Relaxed point defects in AgNb3O8 (C2/c)

Each is one defect in a periodic cell, named by the atoms that it adds and removes. Nearby atoms may have rearranged, and its site needn't be the most stable one. Unless it was free, the lattice is the bulk crystal's, which may come from another functional.

One O vacancy (Ag8Nb24O63, charge +2), loosely relaxed in r2SCAN:
95
Lattice="-0.1716 0 10.3552 9.6396 0 5.1827 0 11.9649 0" pbc="T T T"
Ag -0.02 10.23 1.32
Nb 2.438 7.063 1.385
O 3.586 11.18 2.146
O 3.728 2.078 2.177
O 3.37 5.616 2.583
O 1.475 0.471 2.798
O 1.06 3.74 2.92
O 1.188 6.691 3.066
O 1.169 9.526 3.268
Nb 2.344 10.873 3.834
Nb 4.771 1.985 3.868
Nb 2.231 4.775 3.859
Ag 4.732 7.779 3.91
Nb 7.172 10.949 3.886
O 3.57 3.588 4.455
O 8.381 9.601 4.535
O 3.546 0.778 4.729
O 8.572 3.915 4.713
O 8.377 6.762 4.775
O 3.682 9.843 4.754
O 8.081 0.491 4.947
O 6.276 5.447 5.421
O 1.441 11.49 5.391
O 1.074 8.016 5.529
O 5.844 2.088 5.554
O 1.444 5.331 5.628
O 5.966 11.161 5.601
O 1.183 2.477 5.834
O 5.96 8.316 5.852
Nb 9.548 3.99 6.348
Nb 2.317 1.1 6.401
Nb 7.179 1.09 6.511
Nb -0.102 3.995 6.497
Ag 4.673 4.184 6.476
Nb 7.132 7.007 6.451
Nb 4.736 9.958 6.459
Nb 2.118 7.051 6.777
O 3.507 8.284 6.967
O 8.378 2.408 7.055
O 8.382 5.163 7.32
O 3.498 11.13 7.318
O 3.665 2.072 7.375
O 8.508 8.014 7.365
O 8.055 11.485 7.534
O 3.254 5.564 7.565
O 1.414 0.489 7.963
O 6.255 6.424 8.043
O 1.026 3.986 8.139
O 5.828 9.841 8.132
O 5.957 0.755 8.2
O 1.102 6.83 8.348
O 1.068 9.55 8.44
O 6.003 3.54 8.483
Nb 7.136 4.894 9.034
Ag 4.688 7.788 9.045
Nb 9.565 7.963 9.024
Nb 2.243 10.882 8.997
Ag 9.546 1.75 9.057
Nb 4.715 1.932 9.063
Nb 7.15 10.868 9.085
Nb 2.359 4.908 9.163
O 3.516 3.559 9.676
O 8.358 9.559 9.655
O 3.465 0.769 9.921
O 8.648 4.049 9.946
O 3.598 9.864 9.943
O 8.334 6.814 9.952
O 8.025 0.482 10.126
O 3.228 6.45 10.214
O 6.268 5.464 10.631
O 1.347 11.481 10.56
O 5.789 2.084 10.757
O 1.126 5.167 10.834
O 0.911 8.047 10.789
O 5.922 11.194 10.775
O 1.019 2.396 10.986
O 5.92 8.398 11.063
Nb 2.196 1.085 11.591
Nb 7.103 7.081 11.601
Nb 4.647 10.021 11.609
Ag 9.523 10.174 11.628
Nb 7.13 1.096 11.676
Ag 4.61 4.243 11.679
O 8.355 2.467 12.205
O 3.431 8.406 12.276
O 8.318 5.217 12.514
O 8.458 8.03 12.603
O 7.993 11.5 12.71
O 6.153 6.485 13.187
O 5.718 9.888 13.326
O 5.893 0.791 13.373
O 5.874 3.574 13.6
Ag 9.477 1.74 14.201
Nb 6.981 4.944 14.154
Nb 9.354 8.091 14.382

One Ag vacancy (Ag7Nb24O64, charge -1), loosely relaxed in r2SCAN:
95
Lattice="-0.1716 0 10.3552 9.6396 0 5.1827 0 11.9649 0" pbc="T T T"
O 1.201 2.413 0.689
O 3.73 2.032 2.184
O 3.58 11.174 2.158
O 3.309 5.5 2.341
O 1.465 0.482 2.816
O 1.045 3.911 2.966
O 1.185 6.776 3.007
O 6.028 3.546 3.286
O 1.174 9.561 3.293
Nb 4.791 1.987 3.81
Ag -0.065 1.816 3.883
Nb 2.42 4.908 3.882
Ag 4.791 7.799 3.887
Nb -0.064 7.936 3.88
Nb 2.343 10.897 3.851
Nb 7.267 10.896 3.928
O 3.571 3.568 4.472
O 3.542 0.803 4.736
O 8.55 3.921 4.782
O 8.408 6.765 4.761
O 3.693 9.893 4.789
O 3.264 6.457 4.94
O 8.117 0.479 4.956
O 6.298 5.485 5.412
O 1.438 11.487 5.416
O 5.852 2.055 5.557
O 1.155 5.206 5.595
O 1.016 8.06 5.565
O 6.011 11.174 5.609
O 1.145 2.429 5.879
O 5.991 8.386 5.881
Nb 2.332 1.095 6.426
Nb 7.162 7.047 6.435
Nb 7.182 1.098 6.519
Nb -0.083 4.038 6.472
Nb 9.604 4.036 6.472
Ag 4.756 4.153 6.47
Nb 2.355 7.052 6.51
Nb 4.762 10.003 6.476
Ag -0.097 10.142 6.464
Ag 9.613 10.141 6.476
O 8.373 2.428 7.065
O 3.527 8.387 7.066
O 8.362 5.204 7.347
O 3.504 11.175 7.334
O 3.668 2.057 7.384
O 8.502 8.058 7.379
O 3.22 5.485 7.53
O 8.079 11.483 7.528
O 1.402 0.482 7.991
O 6.253 6.458 8.005
O 5.977 0.801 8.209
O 0.968 3.922 8.161
O 1.111 6.765 8.185
O 5.821 9.895 8.16
O 5.949 3.567 8.465
O 1.09 9.545 8.466
Nb 2.255 10.889 9.014
Ag -0.147 1.801 9.059
Nb 4.719 1.987 9.128
Nb 2.341 4.891 9.119
Nb 7.098 4.903 9.058
Ag 4.729 7.8 9.059
Nb -0.149 7.928 9.057
Nb 7.178 10.903 9.096
O 3.49 3.55 9.656
O 8.341 9.56 9.652
O 3.446 0.774 9.929
O 8.334 6.776 9.94
O 8.473 3.91 9.977
O 3.607 9.898 9.964
O 8.05 0.479 10.134
O 3.181 6.477 10.09
O 6.209 5.5 10.6
O 1.332 11.47 10.583
O 0.918 8.033 10.743
O 5.792 2.039 10.755
O 1.075 5.189 10.779
O 5.931 11.174 10.787
O 5.902 8.388 11.067
Nb 2.19 1.071 11.593
Nb 7.049 7.031 11.623
Nb 7.149 1.079 11.708
Nb 2.294 7.034 11.677
Nb 4.675 10.01 11.654
O 3.441 8.391 12.236
O 8.315 2.415 12.255
O 8.269 5.19 12.517
O 8.426 8.032 12.556
O 8.012 11.469 12.711
O 6.164 6.477 13.21
O 5.736 9.9 13.34
O 5.905 0.774 13.37
Nb 7.006 4.887 14.178
O 8.258 9.548 14.83

One Nb vacancy (Ag8Nb23O64, charge -5), loosely relaxed in r2SCAN:
95
Lattice="-0.1716 0 10.3552 9.6396 0 5.1827 0 11.9649 0" pbc="T T T"
Nb 0.125 3.813 1.243
Nb 2.427 7.03 1.325
O 3.838 2.349 2.201
O 3.677 11.1 2.26
O 3.348 5.499 2.409
O 1.259 0.409 2.863
O 1.049 3.948 3.015
O 1.224 6.775 3.038
O 6.078 3.581 3.333
O 1.169 9.536 3.318
Nb 4.704 1.979 3.701
Nb 2.218 11.119 3.68
Ag 4.801 7.807 3.909
Nb -0.015 8.004 3.879
Nb 7.24 10.91 3.941
Nb 2.411 4.91 3.954
O 3.543 3.584 4.585
O 3.474 0.779 4.662
O 8.564 4.034 4.801
O 8.414 6.835 4.764
O 3.688 9.847 4.784
O 8.103 0.499 4.964
O 3.272 6.457 4.998
O 6.244 5.559 5.4
O 1.47 11.439 5.471
O 5.839 2.107 5.572
O 1.15 5.174 5.638
O 1.009 8.016 5.609
O 6.019 11.203 5.599
O 1.108 2.376 5.891
O 6.04 8.389 5.918
Nb 4.658 10.003 6.348
Nb 2.327 1.027 6.401
Nb 7.111 1.128 6.497
Ag 4.776 4.15 6.502
Nb 7.198 7.031 6.472
Ag -0.091 10.169 6.469
Ag 9.562 10.215 6.528
Nb 2.347 7.033 6.572
O 8.309 2.466 7.066
O 3.519 8.366 7.107
O 8.297 5.256 7.344
O 3.539 11.197 7.256
O 3.651 2.063 7.356
O 8.542 8.072 7.396
O 8.047 11.501 7.548
O 3.21 5.474 7.581
O 1.409 0.443 7.975
O 6.207 6.502 8.035
O 5.99 0.801 8.207
O 0.944 3.899 8.164
O 1.115 6.722 8.243
O 5.815 9.874 8.176
O 5.977 3.592 8.441
O 1.108 9.504 8.439
Nb 7.178 4.904 8.917
Ag 9.531 1.835 9.01
Nb -0.125 8.014 9.032
Ag -0.091 1.675 9.103
Nb 4.634 1.904 9.111
Ag 4.703 7.823 9.079
Nb 7.116 10.87 9.066
Nb 2.259 4.878 9.151
Nb 2.225 10.953 9.158
O 3.458 3.529 9.635
O 3.554 0.582 9.696
O 8.337 9.56 9.672
O 8.36 6.786 9.929
O 8.466 3.881 9.981
O 3.605 9.829 10.014
O 8.051 0.478 10.148
O 3.232 6.432 10.141
O 1.216 11.355 10.548
O 6.247 5.519 10.566
O 5.793 2.059 10.74
O 1.12 5.271 10.821
O 0.954 8.071 10.756
O 5.938 11.183 10.811
O 0.954 2.529 10.892
O 5.951 8.406 11.057
Nb 9.518 3.979 11.648
Ag 4.709 4.225 11.577
Nb 7.087 7.033 11.567
Nb 7.131 1.056 11.694
Nb 4.651 10.001 11.66
O 3.475 8.333 12.247
O 8.306 2.392 12.297
O 8.274 5.178 12.505
O 8.465 8.015 12.552
O 8.025 11.487 12.73
O 6.178 6.495 13.165
O 5.807 9.841 13.343
O 5.894 0.747 13.355
Nb 7.04 4.942 14.223
O 8.277 9.584 14.838

One interstitial O atom (Ag8Nb24O65, charge -2), loosely relaxed in r2SCAN:
97
Lattice="-0.1716 0 10.3552 9.6396 0 5.1827 0 11.9649 0" pbc="T T T"
O 1.24 2.369 0.751
Nb 2.486 1.061 1.336
Nb -0.018 3.956 1.273
Nb 2.409 7.162 1.378
O 3.391 8.586 2.03
O 3.638 11.225 2.13
O 3.766 2.106 2.241
O 3.332 5.559 2.354
O 1.507 0.462 2.858
O 1.071 3.915 2.983
O 1.22 6.767 3.014
O 6.061 3.611 3.277
O 1.334 9.516 3.26
Nb 2.52 10.848 3.744
Ag 4.831 7.744 3.847
Nb 2.394 4.928 3.887
Nb -0.027 8.042 3.871
Nb 7.266 10.906 3.927
Nb 4.858 2.02 4.004
O 3.591 3.601 4.481
O 8.432 6.768 4.737
O 3.597 0.787 4.762
O 8.542 3.904 4.796
O 3.771 9.869 4.824
O 8.146 0.459 4.977
O 3.299 6.474 4.95
O 6.31 5.519 5.384
O 1.53 11.449 5.376
O 5.902 2.045 5.623
O 1.191 5.192 5.602
O 1.023 8.02 5.574
O 6.025 11.188 5.64
O 1.134 2.369 5.851
O 6.022 8.403 5.894
Nb 2.277 1.005 6.4
Nb 7.193 7.055 6.411
Nb -0.082 3.997 6.46
Ag 4.778 4.195 6.472
Nb 2.374 7.042 6.505
Nb 4.785 10.014 6.526
Nb 7.279 0.956 6.616
Ag 9.593 10.202 6.572
O 8.414 2.358 7.111
O 3.54 8.394 7.075
O 8.38 5.158 7.346
O 8.559 8.007 7.349
O 3.634 2.073 7.373
O 3.525 11.178 7.373
O 3.232 5.503 7.556
O 8.007 11.456 7.64
O 1.388 0.465 8
O 6.282 6.457 7.981
O 1.003 3.862 8.144
O 5.932 0.792 8.235
O 1.103 6.76 8.184
O 5.858 9.888 8.205
O 5.953 3.59 8.461
O 1.09 9.557 8.458
Nb 4.669 1.965 9.026
Nb 7.141 4.903 9.014
Ag 4.657 7.683 8.979
Ag 9.56 1.69 9.092
Ag -0.144 1.809 9.077
Nb 2.29 4.907 9.125
Nb 2.246 10.893 9.077
O 8.689 9.72 9.441
Nb 7.089 10.799 9.38
O 3.483 3.6 9.682
O 3.428 0.81 9.918
O 8.507 3.927 9.949
O 8.263 6.946 9.924
O 3.625 9.91 9.981
O 3.068 6.486 10.139
O 7.988 0.455 10.183
O 6.311 5.549 10.601
O 1.338 11.467 10.615
O 5.772 2.227 10.743
O 0.886 8.084 10.733
O 1.032 5.147 10.773
O 5.731 11.455 10.824
O 6.777 9.355 10.858
O 5.124 7.822 11.213
Nb 6.968 7.3 11.479
Nb 4.834 9.816 11.579
Ag 9.52 10.249 11.622
Nb 7.002 1.143 11.698
Ag 4.702 4.29 11.651
O 8.298 2.4 12.222
O 8.37 5.151 12.542
O 8.409 8.098 12.563
O 7.96 11.502 12.725
O 6.306 6.528 13.153
O 5.713 9.878 13.346
O 5.902 0.833 13.42
Nb 7.068 4.96 14.153
Nb 9.486 7.958 14.186
O 8.251 9.573 14.855

One interstitial Ag atom (Ag9Nb24O64, charge +1), loosely relaxed in r2SCAN:
97
Lattice="-0.1716 0 10.3552 9.6396 0 5.1827 0 11.9649 0" pbc="T T T"
O 1.251 2.472 0.692
Nb 0.015 4.06 1.287
Ag 1.365 9.834 1.273
O 3.782 2.105 2.188
O 3.623 11.198 2.157
O 3.361 5.474 2.348
O 1.526 0.52 2.802
O 1.069 3.95 2.975
O 1.263 6.778 3.036
O 6.072 3.57 3.282
O 1.184 9.575 3.439
Ag -0.026 1.828 3.859
Nb 4.833 1.976 3.875
Nb 2.425 4.914 3.937
Ag 4.834 7.848 3.877
Nb -0.012 7.905 3.933
Nb 2.369 10.97 3.895
O 3.593 3.572 4.473
O 3.564 0.803 4.738
O 8.401 6.778 4.715
O 8.592 3.949 4.78
O 3.729 9.938 4.787
O 3.314 6.486 4.926
O 8.14 0.523 4.95
O 6.304 5.482 5.403
O 1.441 11.536 5.437
O 5.881 2.102 5.563
O 1.195 5.227 5.596
O 1.032 8.041 5.606
O 6.049 11.197 5.601
O 1.156 2.466 5.844
O 6.037 8.402 5.906
Nb 2.332 1.152 6.42
Nb 7.147 6.979 6.437
Nb 7.246 1.144 6.518
Nb -0.072 4.063 6.465
Ag 4.784 4.163 6.468
Nb 2.427 7.064 6.511
Ag 8.337 9.873 6.468
Nb 4.787 10.032 6.462
Ag -0.074 10.155 6.462
O 8.414 2.475 7.062
O 3.573 8.425 7.073
O 8.367 5.206 7.332
O 3.526 11.218 7.32
O 3.68 2.123 7.366
O 8.566 7.904 7.417
O 3.269 5.502 7.51
O 8.165 11.642 7.637
O 1.418 0.538 7.971
O 6.245 6.458 8.017
O 0.987 3.916 8.14
O 5.989 0.817 8.178
O 1.151 6.745 8.158
O 5.875 9.968 8.151
O 5.986 3.581 8.461
O 1.143 9.545 8.46
Nb 2.28 10.931 8.948
Nb 7.154 4.905 9.032
Nb -0.141 7.902 8.984
Ag -0.117 1.828 9.068
Nb 4.751 1.978 9.055
Nb 2.346 4.906 9.074
Ag 4.749 7.842 9.053
Nb 7.208 10.927 9.161
O 3.509 3.582 9.645
O 8.351 9.545 9.65
O 3.504 0.821 9.929
O 8.342 6.746 9.944
O 8.505 3.915 9.967
O 3.62 9.97 9.96
O 8.077 0.538 10.139
O 3.25 6.455 10.09
O 1.332 11.632 10.482
O 6.224 5.501 10.593
O 5.815 2.118 10.742
O 0.929 7.885 10.679
O 1.126 5.2 10.771
O 5.97 11.218 10.792
O 5.915 8.424 11.038
Nb 2.25 1.141 11.586
Ag 4.717 4.157 11.64
Nb 7.062 7.061 11.596
Nb 4.704 10.033 11.641
Nb 7.167 1.148 11.689
Nb 2.35 6.971 11.677
O 3.454 8.399 12.205
O 8.34 2.466 12.263
O 8.295 5.226 12.509
O 8.459 8.038 12.495
O 8.053 11.535 12.675
O 6.176 6.485 13.179
O 5.766 9.931 13.325
O 5.928 0.799 13.373
Nb 7.069 4.914 14.174
Nb 7.118 10.963 14.214
O 8.309 9.569 14.666

One interstitial Nb atom (Ag8Nb25O64, charge +5), loosely relaxed in r2SCAN:
97
Lattice="-0.1716 0 10.3552 9.6396 0 5.1827 0 11.9649 0" pbc="T T T"
Nb 0.016 4.082 1.291
Ag 0.019 10.151 1.262
O 3.796 2.071 2.178
O 3.566 11.205 2.168
O 3.316 5.5 2.357
O 1.474 0.571 2.797
O 1.056 3.917 2.978
O 1.153 6.736 2.994
O 6.07 3.544 3.293
O 1.055 9.593 3.341
Nb 4.831 1.949 3.842
Nb 2.235 10.955 3.803
Nb 7.192 4.892 3.913
Ag 4.802 7.83 3.892
Nb 2.403 4.875 3.954
Nb 7.189 11.001 4.144
O 3.595 3.557 4.468
O 3.566 0.824 4.744
O 3.628 9.975 4.743
O 8.592 3.94 4.81
O 8.355 6.813 4.772
O 8.147 0.551 4.928
O 3.236 6.492 4.913
O 1.36 11.667 5.336
O 6.284 5.498 5.458
O 0.922 8.003 5.531
O 5.899 2.12 5.554
O 1.151 5.212 5.6
O 5.958 11.189 5.61
O 1.169 2.511 5.859
O 5.9 8.411 5.863
Nb 2.349 1.174 6.389
Nb 7.088 7.107 6.441
Nb 4.601 9.963 6.446
Nb 7.221 1.207 6.525
Nb -0.093 4.023 6.461
Ag 4.71 4.218 6.466
Nb 2.301 7.029 6.471
Ag 0.715 9.998 6.489
O 8.41 2.492 7.098
O 3.423 8.435 7.053
O 8.365 5.258 7.324
O 3.454 11.217 7.312
O 3.718 2.097 7.354
O 8.407 8.168 7.426
O 8.144 11.511 7.429
O 3.172 5.539 7.524
O 1.401 0.576 7.973
O 6.216 6.485 8.013
O 5.787 9.938 8.104
O 6.029 0.788 8.207
O 0.915 3.992 8.165
O 1.022 6.848 8.193
O 5.976 3.541 8.403
O 1.031 9.636 8.625
Nb 7.15 4.888 8.901
Nb 7.101 11.036 8.889
Nb 9.542 7.866 8.991
Nb 2.198 11.042 9.022
Ag 9.557 1.853 9.099
Nb 4.694 2.022 9.061
Nb 2.298 4.934 9.094
Ag 4.739 7.872 9.052
Nb -0.118 7.965 9.219
O 3.49 3.591 9.622
O 3.463 0.815 9.917
O 8.277 6.733 9.901
O 8.225 9.672 9.883
O 3.615 9.962 9.933
O 8.421 3.965 9.987
O 8.009 0.489 10.107
O 3.186 6.533 10.076
O 6.066 5.434 10.513
O 1.334 11.568 10.621
O 5.805 2.053 10.731
O 1.108 5.276 10.797
O 0.903 8.056 10.823
O 6.04 11.001 10.819
O 1.059 2.508 11.003
O 6.058 8.361 11.116
Nb 2.198 1.173 11.587
Nb 6.985 6.679 11.598
Nb 4.455 9.969 11.624
Nb 7.145 1.113 11.67
Ag 4.616 4.085 11.662
Nb 2.321 6.97 11.687
Nb 7.524 9.701 11.722
O 8.333 2.425 12.229
O 3.486 8.377 12.268
O 8.219 5.242 12.505
O 8.325 8.155 12.498
O 8.081 11.325 12.629
O 6.078 6.415 13.218
O 5.963 9.905 13.157
O 5.979 0.731 13.386
Ag 9.476 1.862 14.213
O 8.186 9.594 14.84

O in place of one Ag atom (Ag7Nb24O65, charge -1), loosely relaxed in r2SCAN:
96
Lattice="-0.1716 0 10.3552 9.6396 0 5.1827 0 11.9649 0" pbc="T T T"
O 1.211 2.334 0.694
Nb 0.054 3.913 1.235
Nb 2.382 0.967 1.298
Nb 2.385 7.091 1.317
O 3.717 2.017 2.187
O 3.536 11.16 2.168
O 3.264 5.519 2.299
O 1.431 0.444 2.849
O 1.035 3.906 2.961
O 1.143 6.774 3.019
O 6.022 3.537 3.293
O 1.158 9.518 3.307
Nb 4.778 1.991 3.819
Nb 2.358 10.835 3.845
Ag -0.031 1.787 3.921
Nb 2.411 4.933 3.855
Ag 4.805 7.791 3.862
Nb 7.245 10.909 3.953
O 3.555 3.585 4.445
O 3.547 0.795 4.75
O 8.566 3.865 4.779
O 8.37 6.742 4.775
O 3.681 9.841 4.82
O 3.227 6.482 4.928
O 8.09 0.48 4.998
O 6.284 5.423 5.443
O 1.458 11.461 5.418
O 5.838 2.057 5.575
O 1.135 5.184 5.59
O 0.948 8.037 5.588
O 5.993 11.164 5.654
O 1.148 2.407 5.904
O 5.95 8.326 5.922
Nb 2.334 1.064 6.434
Nb -0.049 4.029 6.532
Ag 4.694 4.117 6.466
Nb 7.146 6.998 6.452
Nb 2.317 7.051 6.516
Nb 4.759 9.979 6.499
Ag 9.574 10.122 6.499
Nb 7.148 1.102 6.558
O 8.367 2.405 7.114
O 3.479 8.378 7.096
O 8.401 5.155 7.28
O 3.499 11.147 7.349
O 3.654 2.039 7.412
O 8.451 8.026 7.413
O 3.211 5.491 7.507
O 8.06 11.474 7.555
O 1.398 0.443 7.998
O 6.282 6.348 8.046
O 5.958 0.773 8.241
O 0.991 3.9 8.181
O 1.055 6.748 8.164
O 5.815 9.868 8.187
O 6.005 3.493 8.381
O 1.061 9.512 8.475
Nb 7.257 4.751 8.866
Ag 4.752 7.816 9.031
Nb 2.24 10.847 9.022
Nb 2.369 4.92 9.118
Nb 9.524 7.923 9.094
Nb 7.157 10.903 9.118
Nb 4.692 1.969 9.161
O 3.56 3.604 9.661
O 8.332 9.553 9.66
O 3.439 0.754 9.94
O 8.259 6.718 9.933
O 8.491 3.853 9.979
O 3.007 6.581 10.012
O 3.608 9.902 9.976
O 8.054 0.475 10.157
O 5.389 6.233 10.64
O 1.314 11.436 10.586
O 6.318 5.112 10.711
O 5.796 2.075 10.757
O 1.075 5.145 10.765
O 0.826 8.045 10.764
O 5.902 11.25 10.793
O 6.006 8.557 11.196
Nb 7.017 6.919 11.62
Nb 4.741 9.973 11.639
Nb 7.14 1.093 11.716
Ag 9.514 10.162 11.653
O 3.416 8.391 12.227
O 8.318 2.426 12.269
O 8.291 5.203 12.536
O 8.348 8.047 12.584
O 7.993 11.483 12.733
O 6.18 6.43 13.255
O 5.897 0.799 13.381
O 5.658 9.976 13.421
Ag 9.486 1.728 14.237
Nb 7.013 4.855 14.215
Nb 9.419 7.919 14.196
O 8.215 9.547 14.856

O in place of one Ag atom (Ag7Nb24O65, charge -3), loosely relaxed in r2SCAN:
96
Lattice="-0.1716 0 10.3552 9.6396 0 5.1827 0 11.9649 0" pbc="T T T"
O 1.112 2.378 0.679
Nb 2.231 0.962 1.207
Nb -0.009 4.003 1.39
O 3.492 11.102 2.096
O 3.51 1.769 2.223
O 3.367 5.642 2.461
O 1.256 0.316 2.737
O 1.142 3.929 3.012
O 1.17 6.778 3.023
O 1.157 9.541 3.349
Nb 4.927 2.4 3.484
O 6.857 3.247 3.76
Ag 4.82 7.788 3.831
Nb 2.467 4.968 3.949
Nb -0.045 7.964 3.888
Nb 2.316 10.964 3.889
O 3.599 3.611 4.561
O 3.38 0.723 4.668
O 8.932 4.266 4.82
O 8.385 6.873 4.791
O 3.668 9.844 4.763
O 8.054 0.545 4.903
O 3.291 6.515 5.018
O 1.341 11.436 5.44
O 6.352 5.47 5.456
O 5.699 2.047 5.554
O 1.183 5.225 5.614
O 0.979 8.032 5.606
O 5.977 11.207 5.57
O 1.153 2.434 5.782
O 5.963 8.383 5.868
Nb 2.389 1.108 6.288
Nb 7.04 1.156 6.433
Nb -0.051 4.001 6.436
Nb 4.734 10.014 6.41
Ag 4.76 4.164 6.519
Nb 7.135 7.058 6.458
Ag 9.53 10.132 6.496
Nb 2.336 7.065 6.579
O 8.286 2.508 6.97
O 3.487 8.429 7.101
O 3.515 11.211 7.27
O 3.601 2.081 7.379
O 8.39 5.221 7.406
O 8.487 8.054 7.389
O 8.01 11.516 7.464
O 3.216 5.527 7.588
O 1.388 0.454 7.913
O 6.231 6.459 8.029
O 1.02 3.904 8.131
O 5.792 9.89 8.106
O 5.913 0.816 8.159
O 1.073 6.766 8.245
O 1.084 9.53 8.398
O 5.938 3.57 8.469
Nb 2.211 10.936 8.919
Ag 9.528 1.82 8.97
Nb 7.147 10.914 9.028
Nb 4.656 1.979 9.123
Nb 7.092 4.904 9.061
Ag 4.737 7.842 9.059
Nb 2.311 4.889 9.176
O 8.296 9.563 9.606
O 3.49 3.556 9.679
O 3.358 0.762 9.887
O 8.497 3.916 9.947
O 8.311 6.794 9.949
O 3.601 9.931 9.895
O 8.033 0.475 10.056
O 3.208 6.519 10.08
O 1.246 11.375 10.497
O 6.208 5.479 10.609
O 5.774 1.99 10.679
O 5.918 11.167 10.739
O 0.907 8.066 10.753
O 1.264 5.19 10.919
O 5.898 8.375 11.081
Nb 7.049 7.015 11.62
Nb 4.615 10.015 11.585
Ag 9.464 10.094 11.607
Nb 7.15 1.061 11.664
Nb 2.284 7.022 11.661
O 8.369 2.383 12.161
O 3.449 8.385 12.197
O 8.337 5.186 12.484
O 4.869 3.672 12.639
O 8.407 8.017 12.57
O 8.025 11.48 12.651
O 5.902 0.804 13.246
O 6.194 6.405 13.218
O 5.7 9.943 13.301
Ag 9.479 1.802 14.186
Nb 7.031 10.978 14.213
Nb 7.219 4.962 14.252
Nb 9.488 8.016 14.253
O 8.228 9.637 14.768

O in place of one Nb atom (Ag8Nb23O65, charge -1), loosely relaxed in r2SCAN:
96
Lattice="-0.1716 0 10.3552 9.6396 0 5.1827 0 11.9649 0" pbc="T T T"
O 1.09 2.119 0.848
Nb 2.453 7.024 1.369
O 1.836 1.299 1.652
O 3.911 2.509 2.212
O 3.57 11.15 2.206
O 3.331 5.482 2.41
O 1.078 0.543 2.505
O 1.083 3.845 3.025
O 1.195 6.759 3.043
O 6.139 3.582 3.341
O 1.148 9.566 3.279
Nb 4.734 1.985 3.721
Nb 2.41 10.858 3.819
Ag -0.06 1.833 3.897
Ag 4.826 7.78 3.89
Nb -0.052 7.959 3.893
Nb 7.253 10.877 3.923
Nb 2.437 4.885 3.978
O 3.442 0.793 4.584
O 3.589 3.604 4.638
O 8.635 3.861 4.835
O 8.432 6.78 4.766
O 3.617 9.829 4.779
O 8.082 0.497 4.951
O 3.267 6.468 4.974
O 1.355 11.583 5.241
O 6.349 5.485 5.463
O 5.841 2.109 5.567
O 1.153 5.201 5.63
O 1.017 8.053 5.582
O 5.97 11.172 5.581
O 1.128 2.437 5.845
O 6.02 8.4 5.843
Nb 2.333 1.096 6.368
Nb 7.208 7.099 6.402
Nb 7.126 1.141 6.499
Nb -0.104 4.009 6.473
Ag 4.814 4.135 6.519
Nb 2.353 7.056 6.547
Nb 4.756 10.016 6.52
Ag -0.024 10.208 6.453
Ag 9.609 10.299 6.52
Nb 9.607 3.998 6.576
O 8.307 2.457 7.141
O 3.556 8.373 7.077
O 3.466 11.21 7.155
O 3.636 2.077 7.345
O 8.421 5.222 7.381
O 8.537 8.092 7.39
O 3.233 5.476 7.549
O 8.009 11.463 7.528
O 1.368 0.467 7.895
O 6.307 6.494 8.001
O 5.974 0.811 8.182
O 0.966 3.846 8.178
O 1.119 6.709 8.219
O 5.771 9.904 8.177
O 1.121 9.47 8.393
O 5.942 3.64 8.472
Nb 7.106 4.934 9.035
Nb -0.072 8.004 9.05
Nb 4.638 1.885 9.126
Nb 2.306 4.866 9.107
Ag 4.715 7.754 9.085
Nb 2.224 10.948 9.074
Nb 7.169 10.91 9.117
Ag -0.063 1.747 9.16
O 3.518 0.576 9.662
O 3.469 3.518 9.66
O 8.328 9.564 9.679
O 8.461 3.882 9.991
O 8.314 6.793 9.956
O 3.576 9.83 9.995
O 8.048 0.477 10.125
O 3.185 6.406 10.156
O 1.131 11.36 10.399
O 6.19 5.509 10.619
O 5.808 2.048 10.735
O 1.107 5.078 10.834
O 0.938 8.008 10.76
O 5.914 11.197 10.799
O 5.894 8.403 11.084
Ag 4.777 4.193 11.628
Nb 7.077 7.089 11.643
Nb 4.619 10.043 11.632
Nb 7.141 1.064 11.723
O 8.352 2.362 12.313
O 3.434 8.363 12.283
O 8.309 5.184 12.538
O 8.436 8.047 12.578
O 8.009 11.456 12.705
O 6.193 6.438 13.202
O 5.892 0.759 13.341
O 5.745 9.881 13.341
Nb 7.114 4.91 14.257
O 8.281 9.563 14.867
